Relaxed structures: amorphous SiO2/HfO2 with an oxide layer of 75% B and 25% Na

Each slab has the added oxide between SiO2 below and HfO2 above. Learned potentials melted, quenched and relaxed it. DFT then relaxed only its middle, for up to 12 steps.

A slab (B6Hf24Na2O106Si24), relaxed in r2SCAN:
162
Lattice="10.5 0 0 0 10.5 0 0 0 28" pbc="T T F"
O 4.412 6.795 5.08
O 7.144 5.593 5.181
O 6.762 8.245 5.219
O 9.366 8.758 5.228
O 7.743 0.365 5.413
O 1.712 7.989 5.41
O 1.966 5.513 5.615
Si 6.051 6.814 5.595
O 9.973 4.476 5.662
Si 2.872 6.86 5.8
Si 7.913 9.271 5.808
O 7.751 3.126 5.958
Si 8.308 4.665 5.984
Si 0.274 8.526 6.047
O 5.55 1.588 6.089
Si 7.18 1.645 6.288
Si 0.908 4.649 6.521
O 0.64 10.018 6.539
O 3.124 0.401 6.64
O 1.903 3.441 7.044
Si 4.538 0.977 7.207
O 5.881 6.712 7.206
O 10.245 7.582 7.247
O 8.402 5.485 7.382
O 3.268 7.054 7.378
Si 1.796 0.036 7.51
O 7.734 9.245 7.457
O 4.245 4.676 7.582
O 7.498 1.3 7.866
O 0.429 5.288 7.954
Si 4.544 6.226 7.964
Si 9.655 6.299 8.032
Si 3.195 3.532 8.056
O 5.365 10.351 8.057
O 4.045 2.17 8.165
O 1.057 1.199 8.404
Si 6.973 10.341 8.415
O 2.264 9.379 8.555
O 2.707 4.028 9.527
O 9.226 6.759 9.491
O 4.931 6.196 9.578
Si 0.895 1.268 10.028
O 7.181 10.158 9.992
Si 2.649 9.488 10.063
O 4.223 9.382 10.403
O 2.208 0.474 10.58
O 10.131 0.456 10.634
O 0.825 2.743 10.645
O 7.303 5.382 10.732
O 5.259 3.806 10.824
Si 5.66 5.389 10.838
Si 8.409 6.558 10.866
O 1.845 8.394 10.919
Si 1.986 3.837 10.964
O 7.434 7.824 11.136
Si 7.304 9.382 11.4
O 4.585 1.221 11.538
O 1.314 5.175 11.565
Si 4.458 10.155 11.808
Si 4.621 2.808 11.952
O 9.553 6.468 12.002
O 3.048 3.263 12.056
Si 9.92 0.15 12.227
O 5.225 6.071 12.252
O 5.953 9.678 12.341
O 8.546 9.818 12.288
Si 1.834 8.743 12.506
Si 0.482 6.02 12.68
O 3.29 9.526 12.818
O 0.648 9.781 12.853
O 9.832 1.486 13.083
O 1.419 7.329 13.169
O 5.476 2.836 13.283
B 5.325 6.358 13.613
O 0.157 5.343 14.064
O 5.229 7.622 14.071
B 10.134 1.669 14.432
O 5.488 5.292 14.491
O 7.26 0.409 14.58
Hf 5.875 9.435 14.668
O 0.345 2.766 14.764
O 8.096 3.421 14.751
Hf 6.496 2.272 14.889
O 4.699 0.794 15.066
Na 2.257 1.542 15.18
O 9.833 0.73 15.367
Na 0.329 7.424 15.38
Hf 9.666 4.27 15.477
O 7.448 8.561 15.497
B 5.684 4.954 15.796
O 8.892 6.061 16.008
O 5.575 3.652 16.215
O 3.036 10.037 16.236
B 4.298 0.265 16.347
Hf 8.374 10.36 16.387
O 2.284 7.851 16.612
O 5.389 9.749 16.64
O 6.001 5.895 16.784
O 9.809 8.815 16.782
O 7.163 1.624 16.855
O 1.19 5.81 16.993
Hf 7.663 7.158 16.989
B 2.966 8.956 17.091
O 1.4 2.245 17.18
B 2.3 6.603 17.221
O 4.215 1.285 17.443
O 9.625 3.857 17.589
O 3.374 6.172 17.915
O 7.6 9.041 18.007
Hf 5.908 2.33 18.244
O 9.315 0.435 18.265
O 3.608 8.962 18.283
Hf 10.351 2.1 18.475
Hf 2.716 2.197 18.562
O 4.143 3.608 18.62
Hf 0.016 5.563 18.594
O 8.891 6.849 18.604
Hf 5.553 9.22 18.645
Hf 5.028 5.461 18.68
Hf 9.702 8.787 18.709
O 6.087 7.28 19.029
O 6.572 4.041 19.091
O 0.811 7.455 19.111
O 6.23 0.547 19.19
O 1.377 0.764 19.2
O 1.197 3.819 19.194
O 10.386 2.191 20.75
O 10.385 5.689 20.75
O 10.385 9.19 20.75
O 5.133 2.192 20.774
O 5.132 5.691 20.773
O 5.131 9.191 20.774
O 2.414 2.184 20.959
O 7.66 2.193 20.957
O 2.413 5.686 20.956
O 7.659 5.691 20.958
O 2.414 9.186 20.959
O 7.657 9.191 20.96
Hf 1.3 0.435 21.238
Hf 1.3 3.935 21.235
Hf 1.299 7.436 21.235
Hf 6.544 0.442 21.255
Hf 6.544 3.941 21.256
Hf 6.544 7.44 21.255
Hf 9.137 2.19 22.337
Hf 9.137 5.689 22.337
Hf 9.136 9.19 22.337
Hf 3.88 2.184 22.357
Hf 3.879 5.685 22.355
Hf 3.88 9.185 22.357
O 5.175 0.439 22.729
O 10.427 0.44 22.705
O 5.175 3.939 22.731
O 10.43 3.937 22.706
O 5.175 7.436 22.73
O 10.429 7.44 22.704
O 2.731 0.435 22.778
O 7.989 0.443 22.772
O 2.732 3.935 22.773
O 7.99 3.942 22.773
O 2.732 7.434 22.773
O 7.99 7.44 22.772

A slab (B6Hf24Na2O106Si24), relaxed in r2SCAN:
162
Lattice="10.5 0 0 0 10.5 0 0 0 28" pbc="T T F"
O 4.008 6.889 5.04
O 0.987 2.714 5.178
O 1.86 5.415 5.166
O 1.375 8.033 5.224
O 0.278 0.039 5.37
O 5.607 4.732 5.41
O 6.736 7.254 5.425
Si 2.464 6.873 5.637
O 9.162 8.438 5.578
Si 5.41 6.345 5.734
O 5.872 1.86 5.761
Si 0.933 4.253 5.799
O 9.908 4.815 5.905
Si 0.179 8.973 5.877
Si 1.073 1.298 6.029
O 6.916 9.828 6.023
Si 6.163 3.413 6.227
O 7.766 3.491 6.246
Si 7.649 8.38 6.215
O 2.594 0.757 6.251
Si 6.219 0.589 6.758
Si 8.824 4.387 7.045
O 1.383 4.031 7.329
O 5.21 6.527 7.333
O 2.664 7.051 7.257
O 4.829 0.07 7.454
O 0.377 8.959 7.475
O 0.527 1.597 7.559
Si 3.307 0.58 7.706
O 5.564 3.476 7.728
O 8.032 5.595 7.725
O 7.77 8.082 7.826
O 7.292 1.156 7.87
Si 3.836 6.4 8.184
O 3.392 2.081 8.328
Si 0.557 3.048 8.308
O 9.531 3.603 8.286
O 3.46 4.846 8.306
Si 4.21 3.451 8.592
O 2.446 10.055 8.668
Si 8.056 6.833 8.771
Si 0.699 9.782 8.841
O 9.696 0.093 9.112
Si 8.076 0.495 9.265
O 9.527 6.827 9.465
O 3.798 7.294 9.468
O 1.189 2.719 9.768
O 7.284 9.69 9.858
O 6.978 7.061 9.966
O 4.724 3.634 10.124
O 0.822 8.966 10.228
O 7.837 1.571 10.495
O 0.22 4.79 10.642
Si 6.811 8.466 10.812
Si 10.002 6.2 10.875
Si 4.054 7.561 11.023
Si 1.247 3.659 11.088
B 1.39 8.123 11.126
O 5.238 8.625 11.188
O 2.625 4.424 11.38
Si 4.241 4.507 11.39
O 4.501 6.103 11.587
O 0.614 7.111 11.626
O 2.68 8.195 11.594
O 8.707 5.847 11.734
Si 8.123 1.542 12.102
O 7.568 8.382 12.231
O 9.273 2.667 12.309
O 8.719 0.112 12.523
O 1.042 2.92 12.53
O 4.947 3.817 12.638
B 10.374 2.442 13.077
B 8.645 5.519 13.052
O 6.944 1.917 13.175
Si 8.236 9.322 13.402
O 7.388 5.109 13.457
Na 1.466 5.28 13.68
O 9.679 5.663 13.893
O 9.491 8.559 14.05
Si 4.821 4.195 14.193
O 10.293 1.767 14.255
B 6.822 2.178 14.504
B 6.793 5.807 14.459
O 3.278 4.057 14.561
O 5.435 5.645 14.622
O 7.186 9.734 14.564
O 5.815 3.092 14.939
O 7.496 6.595 15.302
Hf 9.711 7.098 15.378
B 0.069 2.214 15.54
O 1.191 6.529 15.478
O 7.474 1.733 15.608
O 0.721 3.401 15.643
Hf 2.54 3.563 16.369
Hf 7.001 10.184 16.506
O 10.279 1.445 16.623
O 8.282 8.365 16.762
O 4.551 4.314 16.891
Na 1.397 10.319 16.883
O 9.81 5.615 17.027
O 0.266 8.313 17.008
O 5.665 8.639 17.039
O 5.565 1.153 17.134
Hf 6.328 3.089 17.15
O 2.865 1.877 17.178
Hf 6.903 6.96 17.32
O 7.129 4.952 17.416
Hf 1.252 6.535 17.455
O 2.191 4.693 17.987
O 3.138 7.01 18.05
O 8.225 10.463 18.075
O 8.011 2.863 18.286
O 3.05 10.011 18.297
Hf 9.553 1.513 18.529
Hf 9.452 8.601 18.523
Hf 4.147 1.182 18.583
Hf 8.939 4.824 18.595
Hf 4.072 5.152 18.614
Hf 4.319 8.586 18.604
O 8.158 6.878 18.84
O 5.167 3.192 19.005
O 5.443 6.685 18.973
O 10.406 3.323 19.061
O 0.217 6.882 19.15
O 0.092 10.28 19.08
O 5.442 10.208 19.195
O 4.167 1.497 20.725
O 9.418 1.5 20.714
O 4.167 4.996 20.725
O 9.421 5.002 20.711
O 4.163 8.504 20.726
O 9.417 8.511 20.711
O 1.449 1.501 20.917
O 6.695 1.498 20.919
O 1.449 4.999 20.913
O 6.695 5.001 20.911
O 1.446 8.503 20.918
O 6.693 8.501 20.912
Hf 0.334 3.249 21.196
Hf 5.582 3.249 21.205
Hf 0.336 6.75 21.194
Hf 5.581 6.75 21.206
Hf 5.579 10.25 21.208
Hf 0.333 10.253 21.199
Hf 2.919 1.498 22.311
Hf 8.172 1.499 22.302
Hf 2.918 4.996 22.309
Hf 8.171 5.001 22.296
Hf 2.917 8.5 22.312
Hf 8.17 8.502 22.297
O 4.215 3.246 22.681
O 1.771 3.25 22.732
O 7.026 3.254 22.727
O 9.466 3.252 22.667
O 1.773 6.747 22.727
O 4.216 6.749 22.681
O 7.027 6.752 22.725
O 9.468 6.753 22.664
O 4.215 10.249 22.687
O 7.025 10.248 22.73
O 1.771 10.251 22.732
O 9.466 10.253 22.674

A slab (B6Hf24Na2O106Si24), relaxed in r2SCAN:
162
Lattice="10.5 0 0 0 10.5 0 0 0 29" pbc="T T F"
O 7.545 0.778 5.48
O 10.329 0.141 5.596
O 1.851 8.677 5.708
O 4.796 1.503 5.824
O 2.401 5.958 5.926
O 2.276 0.732 5.974
O 6.737 3.185 5.992
Si 8.825 0.057 6.209
Si 6.364 1.635 6.237
O 4.416 7.71 6.209
O 8.548 8.969 6.204
Si 1.202 10.078 6.302
O 6.147 5.694 6.404
Si 2.773 7.508 6.362
O 2.776 3.269 6.484
Si 3.366 1.736 6.591
O 0.393 4.509 6.94
Si 2.027 4.667 6.894
Si 6.69 4.343 7.105
O 9.346 6.672 7.145
Si 5.548 6.995 7.166
Si 8.456 7.984 7.47
O 8.212 4.478 7.648
O 8.913 0.657 7.741
O 6.854 7.806 7.678
O 6.475 1.238 7.82
Si 9.656 5.201 7.756
O 0.888 9.844 7.892
O 2.497 7.604 7.961
O 3.584 1.217 8.107
O 5.593 3.934 8.247
O 2.55 5.073 8.382
O 4.798 6.534 8.526
Si 7.773 1.135 8.803
O 9.142 8.653 8.774
Si 3.217 6.475 8.872
Si 0.05 9.358 9.194
O 10.115 5.268 9.303
O 8.312 2.52 9.449
Si 3.915 1.162 9.687
Si 5.401 3.726 9.842
O 5.171 2.132 10.042
O 7.391 0.2 10.066
O 0.92 8.327 10.112
O 4.369 10.162 10.129
O 10.213 0.066 10.239
O 2.834 6.538 10.413
O 4.094 4.33 10.528
O 6.744 4.335 10.526
O 2.671 1.581 10.682
Si 7.965 3.31 10.832
Si 10.476 4.997 10.862
O 1.481 4.41 11.174
Si 2.938 5.141 11.271
O 9.309 4.001 11.407
Si 7.288 0.631 11.642
O 10.437 6.397 11.653
Si 0.715 7.81 11.653
Si 4.589 9.748 11.691
O 7.284 2.238 11.823
O 4.533 8.154 11.894
Si 10.109 10.409 11.866
Si 2.377 1.178 12.248
O 6 10.364 12.249
O 10.243 8.884 12.341
O 8.65 0.267 12.419
O 0.797 0.832 12.471
O 3.367 10.411 12.541
O 2.012 7.827 12.603
O 3.476 5.704 12.688
Si 3.521 7.334 12.896
O 2.67 2.255 13.412
O 4.117 7.698 14.342
O 4.748 2.265 14.456
B 3.422 1.948 14.592
O 7.096 2.449 14.587
B 7.84 3.501 14.875
B 5.927 1.826 15.002
Na 0.514 1.962 15.008
O 9.254 3.589 14.988
O 7.496 4.818 15.171
B 8.891 4.925 15.419
B 4.142 6.93 15.523
Na 5.867 9.081 15.483
O 2.758 1.433 15.643
O 6.035 0.781 15.83
O 9.599 5.885 15.957
O 3.003 6.371 15.955
O 10.029 0.065 16.116
O 5.349 6.92 16.159
B 0.132 9.507 16.706
O 10.018 8.389 17.208
O 1.399 9.706 17.336
O 7.827 2.346 17.515
O 4.426 10.027 17.631
Hf 2.71 0.92 17.675
O 0.798 1.868 17.673
O 4.408 2.062 17.667
O 4.42 4.647 17.66
O 0.887 4.657 17.654
O 7.786 10.218 17.737
Hf 9.37 1.09 17.844
Hf 2.654 5.758 17.829
Hf 6.11 0.973 17.899
O 7.853 5.325 17.921
Hf 5.913 6.039 17.911
Hf 9.883 6.163 17.969
O 1.272 7.005 18.6
O 4.023 7.046 18.631
O 6.401 7.796 18.749
Hf 0.752 8.802 19.15
Hf 0.866 3.335 19.21
Hf 4.369 3.371 19.249
Hf 7.86 3.661 19.187
Hf 4.489 8.861 19.213
Hf 7.95 8.918 19.246
O 2.619 2.174 19.359
O 6.197 2.378 19.433
O 9.516 2.402 19.427
O 9.407 7.58 19.44
O 9.71 10.221 19.519
O 9.707 4.873 19.644
O 2.606 9.816 19.598
O 2.641 4.709 19.671
O 6.04 4.899 19.696
O 6.109 10.156 19.699
O 0.871 3.698 21.336
O 4.372 3.698 21.333
O 7.875 3.7 21.331
O 0.864 8.949 21.329
O 4.373 8.948 21.329
O 7.884 8.95 21.329
O 0.872 0.977 21.523
O 4.373 0.973 21.524
O 7.875 0.976 21.52
O 0.87 6.224 21.525
O 4.371 6.223 21.526
O 7.872 6.226 21.52
Hf 2.619 5.109 21.819
Hf 6.122 5.109 21.815
Hf 9.62 5.107 21.816
Hf 2.62 10.362 21.812
Hf 6.125 10.361 21.81
Hf 9.623 10.357 21.814
Hf 0.872 2.442 22.918
Hf 4.373 2.445 22.915
Hf 7.875 2.443 22.914
Hf 0.869 7.696 22.913
Hf 4.372 7.695 22.912
Hf 7.874 7.695 22.911
O 2.622 1.296 23.339
O 6.124 1.296 23.338
O 9.622 1.292 23.341
O 2.622 3.738 23.291
O 6.124 3.737 23.286
O 9.618 3.735 23.29
O 2.62 6.549 23.34
O 6.122 6.548 23.339
O 9.619 6.544 23.341
O 2.618 8.989 23.28
O 6.125 8.988 23.28
O 9.623 8.987 23.291

A slab (B6Hf24Na2O106Si24), relaxed in r2SCAN:
162
Lattice="10.5 0 0 0 10.5 0 0 0 28" pbc="T T F"
O 3.939 5.173 5.035
O 6.318 6.711 5.012
O 8.316 8.392 5.191
O 9.181 1.003 5.332
O 1.421 1.264 5.266
O 1.202 4.577 5.331
O 3.978 0.631 5.467
O 8.992 4.563 5.529
O 10.44 6.802 5.538
O 5.67 9.144 5.499
O 0.269 9.429 5.467
O 6.534 1.057 5.691
Si 5.37 5.598 5.704
Si 0.126 0.5 5.85
Si 6.825 8.054 5.773
O 6.305 4.277 5.86
Si 2.709 4.539 5.923
Si 9.786 8.22 5.897
Si 10.389 5.257 6.011
Si 5.329 0.082 6.141
Si 2.78 1.459 6.135
O 3.137 3.019 6.22
Si 7.97 1.132 6.414
Si 7.769 4.099 6.519
O 8.038 2.604 7.049
O 4.993 6.322 7.105
O 2.613 5.385 7.307
O 7.034 8.044 7.402
O 0.086 0.824 7.462
O 9.595 8.329 7.512
O 8.042 10.459 7.526
O 2.591 0.856 7.636
O 10.423 5.112 7.646
O 5.168 0.045 7.764
O 7.86 4.992 7.868
Si 3.793 6.082 8.148
Si 8.206 8.943 8.091
Si 1.27 0.757 8.563
Si 9.235 4.966 8.738
O 3.107 7.503 8.682
O 1.494 9.664 8.98
Si 4.985 0.355 9.32
O 4.291 5.274 9.43
Na 0.201 7.72 9.457
O 9.377 3.613 9.623
Si 2.747 8.787 9.628
O 8.278 8.866 9.679
O 1.221 1.707 9.819
O 4.278 1.748 9.773
O 9.142 6.172 9.819
O 6.481 0.426 9.916
O 4.072 9.65 9.919
O 6.707 5.406 10.434
Si 5.145 5.22 10.823
O 1.994 8.317 10.975
Si 8.085 5.905 11.102
Si 9.17 3.236 11.226
O 8.002 2.111 11.347
Si 4.343 2.261 11.331
Si 8.428 8.803 11.327
Si 6.934 0.894 11.419
O 4.869 3.761 11.433
Si 1.308 1.712 11.483
O 10.022 8.805 11.527
O 0.075 2.698 11.81
O 7.907 7.342 11.8
O 1.218 0.187 11.945
O 2.812 2.219 11.911
O 8.732 4.658 11.911
O 4.783 6.335 11.889
O 7.655 10.05 11.996
O 5.496 1.348 12.078
Si 1.03 9.094 12.083
O 2.84 6.819 13.034
B 4.125 6.384 13.127
O 1.288 8.509 13.52
B 2.287 7.654 14.008
O 4.786 6.06 14.256
Na 2.754 2.49 14.414
O 0.585 1.899 14.467
B 8.306 5.983 15.031
O 8.332 7.249 15.039
O 4.15 0.811 15.068
B 5.418 0.76 15.133
O 8.27 4.712 15.067
O 6.676 0.749 15.197
O 3.34 4.452 15.232
O 2.722 7.672 15.228
B 4.153 5.509 15.376
B 0.465 2.119 15.752
O 9.82 2.1 16.601
O 1.639 2.407 16.629
O 4.38 5.931 16.691
O 9.425 9.489 16.941
O 6.982 6.009 17.014
O 6.952 9.345 16.959
O 1.709 9.582 16.956
Hf 8.025 0.595 17.103
O 7.213 2.537 17.075
O 1.882 5.962 17.149
O 9.528 5.967 17.1
O 4.207 9.456 17.054
O 4.182 2.474 17.169
Hf 2.8 7.849 17.238
Hf 3.037 0.65 17.299
Hf 2.9 4.184 17.303
Hf 8.106 4.347 17.265
Hf 8.189 7.734 17.273
Hf 0.265 9.534 18.447
Hf 0.251 2.39 18.507
Hf 5.661 2.484 18.523
Hf 0.38 5.974 18.518
Hf 5.558 6.009 18.495
Hf 5.581 9.395 18.512
O 6.664 0.674 18.623
O 1.476 0.801 18.709
O 1.391 4.07 18.674
O 1.376 7.804 18.712
O 6.655 4.276 18.769
O 6.711 7.691 18.811
O 9.338 0.768 18.87
O 9.361 4.059 18.871
O 4.122 4.364 18.921
O 4.136 7.62 18.878
O 9.396 7.768 18.941
O 4.165 0.661 18.973
O 0.025 2.453 20.605
O 5.275 2.453 20.607
O 0.025 5.962 20.603
O 5.276 5.958 20.607
O 0.027 9.46 20.604
O 5.276 9.459 20.607
O 2.748 2.463 20.8
O 7.997 2.464 20.8
O 2.748 5.962 20.801
O 7.997 5.962 20.799
O 2.748 9.461 20.8
O 7.999 9.461 20.8
Hf 3.864 0.712 21.09
Hf 9.114 0.712 21.088
Hf 3.862 4.213 21.093
Hf 9.111 4.214 21.09
Hf 3.863 7.713 21.09
Hf 9.114 7.712 21.088
Hf 1.277 2.459 22.189
Hf 6.528 2.46 22.191
Hf 1.277 5.961 22.189
Hf 6.528 5.961 22.191
Hf 1.277 9.46 22.189
Hf 6.529 9.46 22.19
O 2.425 0.711 22.613
O 5.235 0.712 22.562
O 7.676 0.711 22.613
O 10.484 0.712 22.561
O 2.425 4.211 22.617
O 5.235 4.211 22.564
O 7.676 4.213 22.616
O 10.485 4.213 22.559
O 2.425 7.711 22.614
O 5.235 7.715 22.563
O 7.677 7.71 22.615
O 10.484 7.713 22.561

A slab (B6Hf24Na2O106Si24), relaxed in r2SCAN:
162
Lattice="10.5 0 0 0 10.5 0 0 0 29" pbc="T T F"
O 1.486 5.811 5.382
O 2.027 2.975 5.638
O 1.448 0.438 5.676
O 0.643 8.482 5.739
O 9.312 0.175 6.057
O 3.98 1.221 6.053
O 10.128 4.132 6.135
Si 1.259 4.335 6.096
O 6.756 0.891 6.219
Si 1.515 7.2 6.291
O 5.111 9.277 6.3
Si 0.287 9.986 6.298
Si 2.407 1.551 6.372
O 3.102 7.544 6.505
Si 5.26 0.381 6.624
Si 8.188 0.898 7.031
Si 4.492 8.036 7.183
O 7.865 5.227 7.312
O 8.543 2.497 7.358
Si 9.067 4.085 7.39
O 5.612 6.841 7.379
O 1.867 4.511 7.599
O 0.76 6.857 7.697
O 0.387 9.993 7.921
O 2.063 1.444 8.002
O 5.217 0.581 8.225
Si 6.961 6.324 8.177
O 8.077 10.421 8.376
Si 0.943 5.465 8.519
O 10.018 4.666 8.641
O 7.754 7.709 8.61
O 4.125 8.691 8.64
Si 0.948 0.635 8.922
Si 4.861 9.972 9.333
Si 7.742 9.171 9.37
O 10.28 1.677 9.493
O 6.838 5.413 9.569
O 7.537 2.696 9.677
O 1.429 6.02 9.931
Na 0.524 8.209 9.913
O 6.264 9.411 9.94
O 1.575 10.215 10.081
Si 9.039 2.375 10.375
Si 7.442 4.166 10.471
O 8.853 9.174 10.554
O 4.069 10.47 10.616
O 9.067 3.97 10.862
Si 2.62 0.089 11.304
O 2.31 1.628 11.519
O 1.715 4.045 11.546
Si 1.71 5.638 11.506
O 8.755 1.412 11.618
O 6.625 4.054 11.837
O 3.144 6.311 11.787
O 4.164 3.369 12.214
Si 9.169 8.876 12.17
Si 2.61 2.962 12.346
O 8.678 7.318 12.284
O 0.286 8.964 12.258
O 0.545 6.252 12.389
O 2.455 9.683 12.602
Si 5.395 4.184 12.877
O 5.088 5.765 13.011
B 3.881 6.391 12.956
Si 8.577 1.147 13.213
Si 9.639 6.343 13.226
B 1.289 9.215 13.247
O 8.62 10.004 13.196
O 9.147 4.819 13.466
O 2.135 2.732 13.847
O 9.667 2.17 13.901
O 7.181 1.497 13.951
O 3.374 7.064 14.029
O 5.706 3.557 14.334
O 2.686 4.91 14.446
O 9.768 7.202 14.533
O 1.169 9.052 14.543
Si 9.457 3.668 14.583
B 2.464 3.599 14.886
B 2.675 6.227 14.876
Si 6.763 2.593 15.106
O 8.094 3.503 15.465
O 0.11 4.139 15.581
O 2.011 6.691 15.943
O 2.726 3.109 16.067
Hf 0.234 7.984 16.1
O 9.653 9.974 16.304
O 6.491 2.03 16.575
O 9.871 6.153 16.843
B 10.095 0.595 16.941
B 10.441 4.838 16.854
O 0.783 1.01 17.369
O 8.993 1.205 17.706
O 1.23 4.791 17.667
Na 2.708 9.973 17.737
O 9.507 4.12 17.779
O 6.882 4.797 17.822
O 4.062 7.934 17.801
O 6.883 8.115 17.764
O 1.393 8.185 17.787
O 3.754 1.385 17.93
O 3.901 4.779 17.943
Hf 7.773 2.995 17.971
Hf 2.741 3.073 18.029
O 9.361 8.178 17.978
Hf 8.07 9.753 18.026
Hf 2.671 6.517 18.129
Hf 7.99 6.471 18.194
O 6.378 10.29 18.916
O 6.354 2.809 19.337
Hf 5.255 8.234 19.287
Hf 0.025 1.216 19.444
Hf 4.98 1.172 19.433
O 1.212 2.864 19.449
Hf 5.323 4.75 19.402
Hf 0.082 4.641 19.478
Hf 0.252 8.292 19.49
O 1.236 6.433 19.647
O 6.45 6.489 19.615
O 1.104 10.064 19.686
O 9.146 6.246 19.819
O 9.043 9.956 19.787
O 9.099 2.89 19.865
O 3.898 3.05 19.894
O 3.926 6.452 19.875
O 4.047 9.876 19.923
O 5.049 1.177 21.538
O 10.296 1.186 21.526
O 5.053 4.679 21.536
O 10.297 4.684 21.53
O 5.053 8.171 21.541
O 10.3 8.18 21.53
O 2.522 1.172 21.722
O 7.768 1.187 21.73
O 2.522 4.671 21.724
O 7.77 4.689 21.735
O 2.526 8.17 21.729
O 7.771 8.183 21.733
Hf 3.638 2.923 22.015
Hf 8.884 2.936 22.015
Hf 3.64 6.42 22.019
Hf 8.886 6.435 22.019
Hf 3.639 9.923 22.02
Hf 8.883 9.935 22.013
Hf 1.048 1.174 23.11
Hf 6.3 1.181 23.123
Hf 1.05 4.672 23.113
Hf 6.299 4.682 23.125
Hf 1.051 8.172 23.114
Hf 6.301 8.179 23.128
O 2.198 2.92 23.537
O 5.006 2.931 23.492
O 7.448 2.933 23.546
O 10.256 2.932 23.486
O 2.195 6.419 23.538
O 5.003 6.423 23.501
O 10.254 6.43 23.492
O 2.193 9.922 23.537
O 5.002 9.929 23.499
O 7.445 9.933 23.543
O 10.253 9.935 23.484
O 7.448 6.435 23.551

A slab (B6Hf24Na2O106Si24), relaxed in r2SCAN:
162
Lattice="10.5 0 0 0 10.5 0 0 0 29" pbc="T T F"
O 3.78 10.468 5.446
O 1.109 0.936 5.525
O 9.047 0.356 5.736
O 6.567 9.819 5.705
O 8.426 7.992 5.863
Si 2.573 0.771 6.206
Si 8.095 9.594 6.237
Si 10.237 1.318 6.36
O 10.096 2.97 6.37
O 6.473 6.124 6.362
Si 5.128 10.182 6.37
O 3.135 2.263 6.544
O 8.878 5.301 6.609
Si 7.968 6.648 6.719
O 5.051 3.951 6.89
O 5.435 1.147 7.052
Si 4.541 2.48 7.34
Si 9.962 4.317 7.332
O 4.681 8.892 7.255
Si 5.628 5.337 7.513
O 0.673 5.413 7.612
O 2.347 10.496 7.641
O 8.275 9.634 7.85
O 10.433 0.871 7.915
O 2.32 7.533 8.03
O 4.578 6.407 8.12
O 7.896 7.128 8.288
Si 3.906 7.888 8.269
Si 0.96 6.769 8.506
O 10.276 7.886 8.493
Si 1.273 0.52 8.746
O 6.603 4.826 8.711
O 9.624 3.639 8.779
Si 8.754 8.41 8.802
O 4.354 2.448 8.947
O 1.889 1.801 9.526
O 4.079 8.582 9.733
O 0.942 9.913 9.876
Si 3.183 2.634 10.005
O 1.096 6.234 10.044
O 2.793 4.199 10.095
Si 9.147 3.44 10.294
O 8.369 8.839 10.262
Si 6.695 5.048 10.352
O 8.178 2.153 10.622
O 8.241 4.705 10.745
Si 2.256 5.494 10.898
O 6.433 6.515 10.984
O 5.62 4.096 11.122
O 10.486 3.218 11.19
O 3.419 6.571 11.164
Si 3.728 8.154 11.266
O 3.894 2.096 11.369
Si 1.02 9.778 11.508
O 2.442 9.026 11.806
Si 8.593 9.134 11.814
O 0.809 0.79 12.029
Si 7.832 1.653 12.145
O 10.195 8.986 12.069
O 7.917 0.051 12.181
Si 4.997 3.021 12.163
O 5.032 8.271 12.244
O 1.798 5.026 12.359
Si 6.335 7.284 12.425
Si 0.183 2.204 12.455
O 6.349 2.176 12.645
O 7.747 8.069 12.665
O 9.141 2.119 13.063
O 3.963 3.7 13.268
O 1.284 2.788 13.486
Si 2.365 4.033 13.505
O 6.246 6.334 13.72
O 1.103 9.746 14.464
O 6.789 4.404 14.839
B 6.938 5.797 14.808
O 1.901 4.732 14.871
B 2.078 10.073 15.164
Na 9.702 8.941 15.271
B 6.933 3.211 15.436
O 5.942 2.329 15.724
O 7.663 6.509 15.701
Na 10.363 3.97 15.786
O 8.245 2.85 15.873
O 3.04 10.442 15.911
B 2.114 5.455 16.009
O 2.679 6.654 16.019
O 8.674 0.389 16.134
O 3.673 3.112 16.076
B 8.863 1.673 16.436
B 4.716 2.341 16.363
O 1.581 4.871 17.186
O 9.74 2.105 17.438
O 4.569 1.603 17.579
O 9.403 8.475 17.64
O 6.872 8.578 17.624
O 6.822 4.963 17.72
O 9.385 5.105 17.713
O 1.662 8.719 17.715
O 1.878 1.63 17.823
Hf 7.986 6.774 17.768
O 4.19 8.645 17.804
O 4.019 5.204 17.944
O 7.278 1.586 18.031
Hf 2.939 3.4 18.006
Hf 2.966 7.056 17.978
Hf 8.058 10.128 18.01
Hf 2.882 10.344 18.034
Hf 8.075 3.461 18.237
Hf 0.391 1.653 19.235
Hf 0.211 5.172 19.244
Hf 0.245 8.595 19.188
Hf 5.677 1.564 19.349
Hf 5.483 5.121 19.293
O 1.412 6.788 19.286
Hf 5.553 8.559 19.274
O 1.386 3.499 19.407
O 6.677 6.82 19.376
O 1.391 10.377 19.523
O 9.406 10.412 19.531
O 6.678 10.251 19.562
O 4.141 3.258 19.674
O 6.651 3.391 19.674
O 9.398 3.356 19.743
O 9.375 6.854 19.674
O 4.146 10.475 19.679
O 4.165 6.932 19.762
O 0.029 1.622 21.373
O 5.282 1.622 21.379
O 0.033 5.118 21.371
O 5.282 5.124 21.379
O 0.032 8.619 21.373
O 5.285 8.619 21.377
O 2.757 1.625 21.575
O 8.003 1.623 21.567
O 2.755 5.126 21.573
O 8.005 5.126 21.566
O 2.754 8.627 21.575
O 8.007 8.623 21.567
Hf 3.871 3.377 21.864
Hf 9.119 3.374 21.853
Hf 3.869 6.877 21.865
Hf 9.121 6.874 21.854
Hf 3.871 10.375 21.866
Hf 9.12 10.375 21.855
Hf 1.284 1.624 22.959
Hf 6.537 1.622 22.961
Hf 1.283 5.122 22.959
Hf 6.538 5.124 22.96
Hf 1.282 8.623 22.96
Hf 6.539 8.621 22.961
O 5.243 3.377 23.336
O 10.49 3.374 23.327
O 5.243 6.879 23.335
O 10.489 6.874 23.328
O 5.245 10.373 23.335
O 10.491 10.374 23.328
O 2.431 3.374 23.387
O 7.684 3.374 23.379
O 2.429 6.874 23.388
O 7.686 6.872 23.384
O 2.43 10.375 23.39
O 7.686 10.373 23.382
